Relaxed structures from a DFT study of cyclo[CH2CH2CHCHCH] adsorbed on Mo(110)

They can include metastable forms and reference structures, such as a clean host or a free molecule. Learned potentials proposed many of the starting structures, and made any amorphous part.

A slab (C5H7Mo64), relaxed in rev-vdW-DF2 with the first 32 atoms held:
76
Lattice="10.9074 0 0 -3.6358 10.2836 0 0 0 25" pbc="T T F"
Mo 0 0 6
Mo 2.727 0 6
Mo 5.454 0 6
Mo 8.181 0 6
Mo -0.909 2.571 6
Mo 1.818 2.571 6
Mo 4.545 2.571 6
Mo 7.272 2.571 6
Mo -1.818 5.142 6
Mo 0.909 5.142 6
Mo 3.636 5.142 6
Mo 6.363 5.142 6
Mo -2.727 7.713 6
Mo 0 7.713 6
Mo 2.727 7.713 6
Mo 5.454 7.713 6
Mo 0.909 1.285 8.226
Mo 3.636 1.285 8.226
Mo 6.363 1.285 8.226
Mo 9.089 1.285 8.226
Mo 0 3.856 8.226
Mo 2.727 3.856 8.226
Mo 5.454 3.856 8.226
Mo 8.181 3.856 8.226
Mo -0.909 6.427 8.226
Mo 1.818 6.427 8.226
Mo 4.545 6.427 8.226
Mo 7.272 6.427 8.226
Mo -1.818 8.998 8.226
Mo 0.909 8.998 8.226
Mo 3.636 8.998 8.226
Mo 6.363 8.998 8.226
Mo 5.456 0 10.446
Mo 1.826 2.585 10.45
Mo -1.816 5.138 10.448
Mo 5.44 7.693 10.434
Mo 2.721 0.007 10.466
Mo -0.896 2.558 10.479
Mo 4.552 2.57 10.466
Mo 7.284 2.566 10.462
Mo 3.634 5.139 10.468
Mo 6.37 5.139 10.468
Mo 0.906 5.152 10.465
Mo -0.019 7.726 10.475
Mo 2.721 7.718 10.466
Mo 8.176 7.705 10.457
Mo -3.625 10.282 10.472
Mo 4.551 10.279 10.466
Mo 3.691 1.289 12.583
Mo 6.363 1.278 12.607
Mo 9.04 1.291 12.64
Mo -0.006 3.904 12.571
Mo 2.74 3.884 12.596
Mo 5.458 3.858 12.607
Mo 8.192 3.852 12.607
Mo -0.919 6.444 12.6
Mo 1.826 6.415 12.612
Mo 4.541 6.426 12.585
Mo 7.29 6.401 12.579
Mo 0.913 9.009 12.595
Mo 3.602 8.995 12.594
Mo 6.358 9.012 12.622
Mo 0.981 1.304 12.681
Mo -1.852 9.017 12.724
H 0.516 2.142 14.364
C 7.562 9.09 14.654
C 6.189 9.655 14.746
C -2.379 10.223 14.675
H 9.227 1.551 14.891
C 0.495 1.193 15.083
H 7.803 8.168 15.191
H 5.45 9.019 15.247
H -1.426 10.075 15.195
C 9.94 0.787 15.313
H 0.974 1.682 15.945
H 9.69 0.793 16.391

A slab (C5H7Mo64), relaxed in rev-vdW-DF2 with the first 32 atoms held:
76
Lattice="10.9074 0 0 -3.6358 10.2836 0 0 0 25" pbc="T T F"
Mo 0 0 6
Mo 2.727 0 6
Mo 5.454 0 6
Mo 8.181 0 6
Mo -0.909 2.571 6
Mo 1.818 2.571 6
Mo 4.545 2.571 6
Mo 7.272 2.571 6
Mo -1.818 5.142 6
Mo 0.909 5.142 6
Mo 3.636 5.142 6
Mo 6.363 5.142 6
Mo -2.727 7.713 6
Mo 0 7.713 6
Mo 2.727 7.713 6
Mo 5.454 7.713 6
Mo 0.909 1.285 8.226
Mo 3.636 1.285 8.226
Mo 6.363 1.285 8.226
Mo 9.089 1.285 8.226
Mo 0 3.856 8.226
Mo 2.727 3.856 8.226
Mo 5.454 3.856 8.226
Mo 8.181 3.856 8.226
Mo -0.909 6.427 8.226
Mo 1.818 6.427 8.226
Mo 4.545 6.427 8.226
Mo 7.272 6.427 8.226
Mo -1.818 8.998 8.226
Mo 0.909 8.998 8.226
Mo 3.636 8.998 8.226
Mo 6.363 8.998 8.226
Mo 8.179 -0.001 10.45
Mo -2.705 7.731 10.436
Mo 2.725 0.003 10.476
Mo 10.894 0.007 10.457
Mo 1.812 2.572 10.465
Mo 4.538 2.564 10.474
Mo 7.278 2.56 10.456
Mo 9.988 2.575 10.46
Mo 0.91 5.146 10.458
Mo 3.623 5.149 10.459
Mo 6.354 5.138 10.452
Mo 9.078 5.154 10.476
Mo 0.015 7.707 10.463
Mo 2.738 7.7 10.472
Mo 5.461 7.696 10.484
Mo 1.818 10.278 10.467
Mo 5.399 3.812 12.532
Mo 0.909 1.296 12.607
Mo 3.631 1.272 12.61
Mo 6.375 1.255 12.606
Mo 9.078 1.296 12.614
Mo 0.003 3.846 12.595
Mo 8.181 3.829 12.633
Mo 2.696 3.867 12.611
Mo -0.914 6.395 12.634
Mo 1.84 6.419 12.614
Mo -1.837 9.022 12.569
Mo 0.908 8.992 12.601
Mo 3.625 9.004 12.604
Mo 6.336 9.057 12.575
Mo 4.562 6.443 12.682
Mo 7.253 6.396 12.689
C 7.509 5.35 14.544
C 8.544 6.404 14.603
C 6.227 6.095 14.716
H -1.321 6.029 14.786
H 7.687 4.297 14.873
H 5.332 5.495 14.967
H -2.625 8.538 15.134
H 5.937 8.184 15.371
C 8.055 7.524 15.521
C 6.522 7.287 15.641
H -2.365 7.452 16.509
H 6.255 7.036 16.683

A slab (C5H7Mo64), relaxed in rev-vdW-DF2 with the first 32 atoms held:
76
Lattice="10.9074 0 0 -3.6358 10.2836 0 0 0 25" pbc="T T F"
Mo 0 0 6
Mo 2.727 0 6
Mo 5.454 0 6
Mo 8.181 0 6
Mo -0.909 2.571 6
Mo 1.818 2.571 6
Mo 4.545 2.571 6
Mo 7.272 2.571 6
Mo -1.818 5.142 6
Mo 0.909 5.142 6
Mo 3.636 5.142 6
Mo 6.363 5.142 6
Mo -2.727 7.713 6
Mo 0 7.713 6
Mo 2.727 7.713 6
Mo 5.454 7.713 6
Mo 0.909 1.285 8.226
Mo 3.636 1.285 8.226
Mo 6.363 1.285 8.226
Mo 9.089 1.285 8.226
Mo 0 3.856 8.226
Mo 2.727 3.856 8.226
Mo 5.454 3.856 8.226
Mo 8.181 3.856 8.226
Mo -0.909 6.427 8.226
Mo 1.818 6.427 8.226
Mo 4.545 6.427 8.226
Mo 7.272 6.427 8.226
Mo -1.818 8.998 8.226
Mo 0.909 8.998 8.226
Mo 3.636 8.998 8.226
Mo 6.363 8.998 8.226
Mo 2.725 0 10.45
Mo 2.749 7.732 10.435
Mo 5.44 0.007 10.457
Mo 8.178 0.003 10.476
Mo 1.824 2.56 10.457
Mo 4.535 2.575 10.46
Mo 7.266 2.573 10.465
Mo 9.992 2.564 10.474
Mo 0.9 5.138 10.452
Mo 6.364 5.146 10.457
Mo 9.077 5.149 10.459
Mo 3.625 5.154 10.476
Mo -2.716 7.701 10.472
Mo 0.008 7.696 10.484
Mo 5.469 7.707 10.462
Mo 7.272 10.278 10.467
Mo -0.054 3.813 12.533
Mo 0.921 1.256 12.607
Mo 3.624 1.297 12.613
Mo 6.363 1.296 12.607
Mo 9.085 1.273 12.61
Mo 2.727 3.832 12.633
Mo 5.457 3.847 12.595
Mo 8.15 3.867 12.612
Mo 4.542 6.395 12.632
Mo 7.294 6.419 12.614
Mo -1.829 9.005 12.603
Mo 3.617 9.023 12.569
Mo 6.362 8.993 12.6
Mo 0.881 9.058 12.575
Mo -0.891 6.444 12.682
Mo 1.8 6.396 12.687
C 2.057 5.37 14.553
C 3.099 6.418 14.599
C 0.779 6.126 14.716
H 4.139 6.038 14.784
H 2.228 4.319 14.89
H -0.12 5.536 14.975
H 2.859 8.56 15.113
H 0.509 8.23 15.332
C 2.618 7.551 15.506
C 1.082 7.331 15.621
H 3.102 7.481 16.497
H 0.807 7.104 16.667

A slab (C5H7Mo64), relaxed in rev-vdW-DF2 with the first 32 atoms held:
76
Lattice="10.9074 0 0 -3.6358 10.2836 0 0 0 25" pbc="T T F"
Mo 0 0 6
Mo 2.727 0 6
Mo 5.454 0 6
Mo 8.181 0 6
Mo -0.909 2.571 6
Mo 1.818 2.571 6
Mo 4.545 2.571 6
Mo 7.272 2.571 6
Mo -1.818 5.142 6
Mo 0.909 5.142 6
Mo 3.636 5.142 6
Mo 6.363 5.142 6
Mo -2.727 7.713 6
Mo 0 7.713 6
Mo 2.727 7.713 6
Mo 5.454 7.713 6
Mo 0.909 1.285 8.226
Mo 3.636 1.285 8.226
Mo 6.363 1.285 8.226
Mo 9.089 1.285 8.226
Mo 0 3.856 8.226
Mo 2.727 3.856 8.226
Mo 5.454 3.856 8.226
Mo 8.181 3.856 8.226
Mo -0.909 6.427 8.226
Mo 1.818 6.427 8.226
Mo 4.545 6.427 8.226
Mo 7.272 6.427 8.226
Mo -1.818 8.998 8.226
Mo 0.909 8.998 8.226
Mo 3.636 8.998 8.226
Mo 6.363 8.998 8.226
Mo 6.364 5.166 10.437
Mo 0.002 0.001 10.468
Mo 5.456 0 10.47
Mo 8.178 0 10.457
Mo 1.824 2.565 10.464
Mo 4.529 2.567 10.45
Mo 7.26 2.584 10.474
Mo 9.996 2.57 10.453
Mo -1.814 5.143 10.453
Mo 0.915 5.135 10.454
Mo 3.65 5.139 10.476
Mo -2.723 7.714 10.475
Mo 0.002 7.715 10.46
Mo 2.738 7.712 10.466
Mo 5.445 7.718 10.468
Mo -0.904 10.271 10.467
Mo 0.888 1.27 12.587
Mo 3.679 1.277 12.634
Mo 6.427 1.26 12.589
Mo 9.108 1.279 12.613
Mo 8.217 3.846 12.595
Mo -0.025 3.855 12.575
Mo -0.894 6.43 12.609
Mo 1.803 6.45 12.558
Mo 7.308 6.42 12.576
Mo -1.801 9.004 12.611
Mo 0.912 9.009 12.614
Mo 3.653 8.976 12.609
Mo 6.346 9.001 12.602
Mo 2.724 3.822 12.657
Mo 5.472 3.908 12.711
Mo 4.544 6.386 12.686
C 4 3.031 14.483
H 2.077 4.327 14.47
H 3.874 1.967 14.812
C 5.383 3.579 14.766
C 5.183 5.065 14.759
C 3.005 4.017 15.109
H 6.013 5.637 15.193
H 3.289 6.206 15.193
H 6.048 3.072 15.471
C 3.821 5.274 15.461
H 2.48 3.562 15.963
H 4.001 5.315 16.552

A slab (C5H7Mo64), relaxed in rev-vdW-DF2 with the first 32 atoms held:
76
Lattice="10.9074 0 0 -3.6358 10.2836 0 0 0 25" pbc="T T F"
Mo 0 0 6
Mo 2.727 0 6
Mo 5.454 0 6
Mo 8.181 0 6
Mo -0.909 2.571 6
Mo 1.818 2.571 6
Mo 4.545 2.571 6
Mo 7.272 2.571 6
Mo -1.818 5.142 6
Mo 0.909 5.142 6
Mo 3.636 5.142 6
Mo 6.363 5.142 6
Mo -2.727 7.713 6
Mo 0 7.713 6
Mo 2.727 7.713 6
Mo 5.454 7.713 6
Mo 0.909 1.285 8.226
Mo 3.636 1.285 8.226
Mo 6.363 1.285 8.226
Mo 9.089 1.285 8.226
Mo 0 3.856 8.226
Mo 2.727 3.856 8.226
Mo 5.454 3.856 8.226
Mo 8.181 3.856 8.226
Mo -0.909 6.427 8.226
Mo 1.818 6.427 8.226
Mo 4.545 6.427 8.226
Mo 7.272 6.427 8.226
Mo -1.818 8.998 8.226
Mo 0.909 8.998 8.226
Mo 3.636 8.998 8.226
Mo 6.363 8.998 8.226
Mo -1.796 5.151 10.438
Mo 2.728 0.002 10.46
Mo 5.441 0 10.467
Mo 8.172 0.003 10.463
Mo 10.899 0.003 10.454
Mo 1.813 2.581 10.466
Mo 4.545 2.573 10.47
Mo 7.273 2.555 10.451
Mo 9.991 2.583 10.476
Mo 0.917 5.136 10.467
Mo 3.637 5.139 10.457
Mo 6.379 5.135 10.475
Mo -2.727 7.716 10.452
Mo 0 7.717 10.475
Mo 2.727 7.714 10.468
Mo 5.453 7.71 10.453
Mo 0.935 1.278 12.558
Mo 3.645 1.292 12.614
Mo 6.339 1.322 12.634
Mo 2.7 3.865 12.609
Mo 5.409 3.908 12.589
Mo 1.826 6.412 12.602
Mo 4.532 6.442 12.613
Mo -0.927 6.459 12.576
Mo 7.251 6.458 12.595
Mo -1.82 9.013 12.608
Mo 0.909 9.016 12.611
Mo 3.628 8.973 12.587
Mo 6.369 8.973 12.575
Mo 9.057 1.269 12.656
Mo -0.039 3.841 12.686
Mo 8.225 3.891 12.713
H 9.743 0.819 14.465
C 7.882 2.203 14.481
H 6.919 1.732 14.809
C 7.944 3.688 14.768
C 9.412 3.989 14.763
C 9.141 1.587 15.108
H 0.204 2.578 15.21
H -1.229 4.96 15.2
C -0.854 2.771 15.468
H 7.246 4.145 15.476
H 8.885 0.934 15.956
H -0.884 2.953 16.559
